Crystal record: Mg2Ta4Se3S5 (Pm)

Mg2Ta4Se3S5 was derived from MgNb2S4 (Pnnm; itself a constructed crystal) by replacing Nb by Ta, then replacing 37.5% of the S by Se in an ordered pattern.

The geometry is from r2SCAN (VASP, 450 eV cutoff) under symmetry constraints. Single-point runs followed with the hybrid HSE06 (VASP). Values from PBEsol (VASP) follow a separate relaxation.

Computing times, on virtual CPUs of a shared Intel Xeon server
Method | k-points | One run
r2SCAN (VASP) | 4×2×7 | 4.7 min on 1 CPU
PBEsol (VASP) | 4×2×7 | 2.6 min on 1 CPU
HSE06 (VASP) | 2×1×4 | 5.5 min on 4 CPUs
One run is the wall time to compute the 14-atom cell from scratch, at fixed geometry with those k-points, plus any analysis of its bands, orbitals and charges, which differs between methods.

The formation energy's elemental references include the S8 molecule.

The crystal is monoclinic (Pm). Its primitive cell in POSCAR format:
Mg2Ta4Se3S5
1.0
5.8462 -0.049 0
-0.1116 13.2693 0
0 0 3.4231
Mg S Se Ta
2 5 3 4
Direct
0.9821 0.9949 0
0.5002 0.5005 0.5
0.3009 0.8688 0
0.7019 0.1343 0
0.7924 0.6391 0.5
0.2104 0.3621 0.5
0.7979 0.874 0.5
0.2872 0.624 0
0.7158 0.3797 0
0.2055 0.1176 0.5
0.0425 0.2492 0
0.9579 0.7532 0
0.5424 0.2474 0.5
0.4628 0.7554 0.5

Property | r2SCAN | HSE06 | PBEsol
Band gap (eV) | 0.47 | 0.73 | 0.24
Formation energy (eV/atom) | −1.242 | n/a | −1.149
Volume per atom (Å³) | 18.97 | n/a | 18.59
Bulk modulus (GPa) | 91 | n/a | 88
Harmonic-mean electron mass (m_e) | 0.687 | n/a | n/a
Harmonic-mean hole mass (m_e) | 0.56 | n/a | n/a

In r2SCAN the gap is indirect; the valence edge is mainly Ta d; the conduction edge is mainly Ta d.

At 0 K, PBEsol finds no imaginary vibration at the zone centre. Its r2SCAN energy of mixing from MgTa2S4 and MgTa2Se4 in the Pnnm structure is +9 meV/atom.